Relaxed structures from a DFT study of the asymmetric 50.1° grain boundary (2 -3 0)/(-2 8 -7) (Σ39) in fcc Ir

They can include metastable forms and reference structures, such as a clean host or a free molecule. Learned potentials proposed many of the starting structures, and made any amorphous part.

A form of the boundary (Ir168), relaxed in r2SCAN:
168
Lattice="7.1933 0 0.0017 3.0828 11.1153 -0.0035 2.9381 3.1746 30.5885" pbc="T T T"
Ir 0 0 0
Ir 9.247 7.405 0.02
Ir 4.629 0.718 0.527
Ir 5.653 4.413 0.545
Ir 6.676 8.117 0.533
Ir 2.054 1.428 1.06
Ir 3.085 5.124 1.075
Ir 4.112 8.837 1.066
Ir 6.684 2.13 1.6
Ir 7.702 5.843 1.582
Ir 8.736 9.547 1.613
Ir 4.116 2.841 2.137
Ir 5.136 6.56 2.137
Ir 6.166 10.266 2.117
Ir 1.534 3.559 2.661
Ir 2.563 7.267 2.667
Ir 3.59 10.965 2.657
Ir 5.134 0.565 3.214
Ir 6.169 4.279 3.189
Ir 7.183 7.984 3.191
Ir 2.561 1.294 3.715
Ir 3.608 4.995 3.712
Ir 4.612 8.698 3.741
Ir 7.186 1.985 4.26
Ir 8.225 5.694 4.256
Ir 9.228 9.421 4.311
Ir 4.636 2.69 4.805
Ir 5.655 6.4 4.817
Ir 6.664 10.136 4.777
Ir 2.062 3.457 5.317
Ir 3.096 7.14 5.343
Ir 4.086 10.808 5.317
Ir 7.738 7.802 5.811
Ir 6.669 4.119 5.872
Ir 8.678 11.516 5.949
Ir 3.023 1.216 6.339
Ir 4.148 4.823 6.348
Ir 5.206 8.521 6.367
Ir 8.766 5.548 6.844
Ir 7.701 1.95 6.911
Ir 9.792 9.245 6.994
Ir 5.043 2.518 7.49
Ir 6.213 6.181 7.497
Ir 4.744 10.716 7.8
Ir 2.447 3.324 8.063
Ir 7.44 8.706 8.168
Ir 7.227 11.124 8.353
Ir 3.513 5.799 8.619
Ir 9.609 11.594 8.563
Ir 4.966 8.022 8.895
Ir 6.693 3.466 9.193
Ir 8.175 5.706 9.379
Ir 9.608 8.039 9.465
Ir 2.534 1.25 9.927
Ir 4.112 3.493 10.062
Ir 3.94 10.127 10.066
Ir 5.625 5.761 10.24
Ir 7.087 7.981 10.573
Ir 8.556 10.26 10.667
Ir 7.143 1.389 10.881
Ir 8.727 3.545 10.917
Ir 3.01 5.813 11.19
Ir 4.531 8.033 11.479
Ir 6.086 10.276 11.604
Ir 4.543 1.4 11.72
Ir 6.114 3.63 11.863
Ir 7.653 5.842 12.077
Ir 9.166 8.089 12.267
Ir 1.985 1.459 12.595
Ir 10.691 10.336 12.573
Ir 3.547 3.684 12.747
Ir 5.079 5.886 12.975
Ir 6.606 8.129 13.19
Ir 8.14 10.377 13.364
Ir 6.589 1.484 13.532
Ir 8.161 3.731 13.664
Ir 9.696 5.96 13.849
Ir 4.034 8.179 14.099
Ir 5.577 10.42 14.265
Ir 4.026 1.548 14.386
Ir 5.59 3.76 14.564
Ir 7.128 5.996 14.746
Ir 8.659 8.228 14.942
Ir 10.194 10.462 15.185
Ir 4.556 12.697 15.291
Ir 3.028 3.816 15.404
Ir 4.563 6.05 15.647
Ir 6.094 8.282 15.843
Ir 7.631 10.518 16.025
Ir 9.196 12.73 16.203
Ir 7.644 3.859 16.324
Ir 9.187 6.099 16.49
Ir 3.526 8.318 16.74
Ir 5.06 10.547 16.925
Ir 6.632 12.794 17.057
Ir 5.082 3.901 17.225
Ir 6.616 6.149 17.399
Ir 8.142 8.393 17.614
Ir 9.675 10.594 17.842
Ir 2.531 3.942 18.015
Ir 11.236 12.819 17.994
Ir 4.056 6.189 18.322
Ir 5.568 8.436 18.512
Ir 7.108 10.648 18.726
Ir 8.679 12.878 18.869
Ir 7.135 4.003 18.985
Ir 8.69 6.245 19.11
Ir 10.211 8.465 19.399
Ir 4.495 10.734 19.672
Ir 6.079 12.889 19.708
Ir 4.665 4.019 19.922
Ir 6.135 6.297 20.016
Ir 7.597 8.517 20.349
Ir 9.282 4.151 20.523
Ir 9.11 10.786 20.527
Ir 10.688 13.028 20.662
Ir 3.614 6.24 21.124
Ir 5.046 8.572 21.21
Ir 6.529 10.812 21.396
Ir 8.256 6.256 21.694
Ir 3.612 2.684 22.026
Ir 9.708 8.479 21.97
Ir 5.995 3.154 22.236
Ir 5.781 5.572 22.421
Ir 10.775 10.954 22.526
Ir 8.478 3.562 22.789
Ir 7.009 8.097 23.092
Ir 8.179 11.76 23.099
Ir 3.43 5.033 23.595
Ir 4.455 8.73 23.745
Ir 5.521 12.328 23.678
Ir 8.015 5.757 24.222
Ir 9.074 9.455 24.241
Ir 10.199 13.062 24.25
Ir 4.544 2.762 24.64
Ir 6.553 10.159 24.717
Ir 5.484 6.476 24.778
Ir 10.126 7.138 25.246
Ir 9.136 3.471 25.272
Ir 11.16 10.821 25.272
Ir 6.557 4.143 25.812
Ir 7.567 7.879 25.772
Ir 8.586 11.588 25.784
Ir 3.993 4.857 26.278
Ir 4.997 8.584 26.333
Ir 6.036 12.293 26.329
Ir 8.609 5.58 26.848
Ir 9.614 9.284 26.877
Ir 10.661 12.984 26.874
Ir 6.039 6.295 27.398
Ir 7.052 9.999 27.4
Ir 8.088 13.713 27.375
Ir 9.632 3.313 27.932
Ir 10.659 7.011 27.922
Ir 11.687 10.719 27.928
Ir 7.055 4.012 28.472
Ir 8.085 7.718 28.452
Ir 9.106 11.437 28.452
Ir 4.485 4.732 28.976
Ir 5.52 8.435 29.007
Ir 6.538 12.148 28.989
Ir 9.11 5.441 29.523
Ir 10.137 9.154 29.514
Ir 11.168 12.85 29.529
Ir 7.569 9.865 30.044
Ir 6.545 6.161 30.056
Ir 8.592 13.56 30.062
Ir 3.975 6.873 30.569

A form of the boundary (Ir168), relaxed in r2SCAN:
168
Lattice="7.1933 0 -0.0049 3.0828 11.1153 0.0088 2.259 3.4989 30.6103" pbc="T T T"
Ir 0 0 0
Ir 2.056 7.406 0.024
Ir 4.622 0.718 0.507
Ir 5.652 4.415 0.538
Ir 6.684 8.119 0.562
Ir 2.053 1.431 1.054
Ir 3.082 5.122 1.069
Ir 4.112 8.832 1.077
Ir 6.679 2.128 1.57
Ir 7.704 5.841 1.591
Ir 8.739 9.549 1.621
Ir 4.111 2.841 2.112
Ir 5.141 6.556 2.141
Ir 6.169 10.264 2.139
Ir 1.525 3.56 2.65
Ir 2.566 7.27 2.674
Ir 3.591 10.968 2.672
Ir 5.131 0.568 3.195
Ir 6.164 4.276 3.176
Ir 7.198 7.979 3.228
Ir 2.561 1.287 3.714
Ir 3.597 4.993 3.71
Ir 4.611 8.694 3.741
Ir 7.177 1.981 4.237
Ir 8.222 5.71 4.268
Ir 9.236 9.41 4.323
Ir 4.62 2.698 4.767
Ir 5.672 6.407 4.824
Ir 6.689 10.129 4.797
Ir 2.044 3.432 5.283
Ir 4.132 10.817 5.34
Ir 3.078 7.144 5.354
Ir 6.636 4.117 5.852
Ir 8.721 11.517 5.88
Ir 7.737 7.851 5.975
Ir 4.102 4.866 6.332
Ir 5.206 8.499 6.329
Ir 3.112 1.173 6.36
Ir 7.704 1.908 6.859
Ir 8.657 5.538 6.855
Ir 9.843 9.207 7.035
Ir 5.12 2.563 7.392
Ir 6.056 6.186 7.541
Ir 2.587 3.348 7.895
Ir 4.894 10.619 7.852
Ir 7.397 9.609 8.068
Ir 9.283 11.502 8.445
Ir 3.243 5.875 8.641
Ir 4.654 8.139 8.798
Ir 6.758 12.113 9.12
Ir 1.211 1.715 9.276
Ir 6.32 3.727 9.292
Ir 7.883 5.887 9.391
Ir 9.303 8.147 9.528
Ir 3.686 10.302 10.028
Ir 3.725 3.712 10.178
Ir 5.303 5.958 10.279
Ir 6.79 8.182 10.418
Ir 8.235 10.406 10.631
Ir 6.656 1.533 10.982
Ir 8.34 3.735 11.021
Ir 2.669 5.992 11.207
Ir 4.199 8.205 11.441
Ir 5.76 10.483 11.578
Ir 4.151 1.573 11.717
Ir 5.74 3.817 11.923
Ir 7.309 6.051 12.098
Ir 8.818 8.28 12.268
Ir 10.368 10.506 12.549
Ir 1.603 1.626 12.651
Ir 3.174 3.848 12.782
Ir 4.734 6.082 12.998
Ir 6.258 8.32 13.149
Ir 7.801 10.548 13.361
Ir 6.229 1.671 13.566
Ir 7.798 3.923 13.689
Ir 9.349 6.14 13.87
Ir 3.689 8.361 14.084
Ir 5.225 10.594 14.255
Ir 3.674 1.721 14.38
Ir 5.234 3.939 14.599
Ir 6.766 6.199 14.771
Ir 8.314 8.413 14.947
Ir 9.845 10.642 15.177
Ir 8.312 1.765 15.299
Ir 2.669 4.003 15.431
Ir 4.2 6.232 15.661
Ir 5.748 8.445 15.837
Ir 7.28 10.706 16.009
Ir 8.84 12.923 16.228
Ir 7.289 4.051 16.354
Ir 8.825 6.284 16.524
Ir 3.165 8.504 16.739
Ir 4.716 10.722 16.92
Ir 6.285 12.973 17.043
Ir 4.713 4.097 17.247
Ir 6.256 6.325 17.459
Ir 7.78 8.563 17.61
Ir 9.34 10.797 17.827
Ir 10.911 13.018 17.958
Ir 2.146 4.138 18.059
Ir 3.696 6.365 18.34
Ir 5.205 8.593 18.51
Ir 6.774 10.828 18.686
Ir 8.363 13.071 18.892
Ir 6.754 4.161 19.031
Ir 8.315 6.439 19.168
Ir 9.845 8.653 19.402
Ir 4.174 10.91 19.588
Ir 5.858 13.111 19.627
Ir 4.279 4.239 19.978
Ir 5.724 6.462 20.19
Ir 7.212 8.687 20.33
Ir 8.789 10.933 20.431
Ir 8.828 4.343 20.58
Ir 3.211 6.497 21.08
Ir 4.631 8.758 21.218
Ir 6.195 10.917 21.316
Ir 11.303 12.93 21.332
Ir 5.756 2.531 21.488
Ir 7.86 6.506 21.811
Ir 9.271 8.769 21.968
Ir 3.231 3.143 22.163
Ir 5.117 5.035 22.54
Ir 9.928 11.296 22.713
Ir 7.62 4.025 22.757
Ir 6.458 8.458 23.067
Ir 7.394 12.082 23.216
Ir 2.671 5.438 23.574
Ir 4.81 12.737 23.749
Ir 3.857 9.107 23.754
Ir 9.402 13.471 24.248
Ir 7.308 6.146 24.279
Ir 8.412 9.778 24.276
Ir 4.777 6.793 24.634
Ir 3.793 3.128 24.729
Ir 5.878 10.527 24.757
Ir 8.382 3.828 25.269
Ir 9.436 7.501 25.254
Ir 10.47 11.212 25.326
Ir 5.825 4.515 25.811
Ir 6.842 8.238 25.785
Ir 7.894 11.946 25.841
Ir 3.278 5.234 26.285
Ir 4.292 8.934 26.34
Ir 5.337 12.663 26.371
Ir 7.903 5.95 26.867
Ir 8.917 9.652 26.899
Ir 9.953 13.357 26.895
Ir 5.316 6.665 27.381
Ir 6.35 10.368 27.432
Ir 7.383 14.076 27.413
Ir 8.923 3.676 27.936
Ir 9.948 7.375 27.935
Ir 10.989 11.084 27.959
Ir 6.345 4.38 28.47
Ir 7.373 8.088 28.467
Ir 8.403 11.804 28.496
Ir 3.775 5.096 28.987
Ir 4.81 8.804 29.017
Ir 5.835 12.516 29.038
Ir 8.403 5.812 29.531
Ir 9.432 9.522 29.539
Ir 10.461 13.213 29.555
Ir 5.83 6.526 30.047
Ir 6.862 10.229 30.07
Ir 7.892 13.926 30.102
Ir 10.458 7.238 30.584
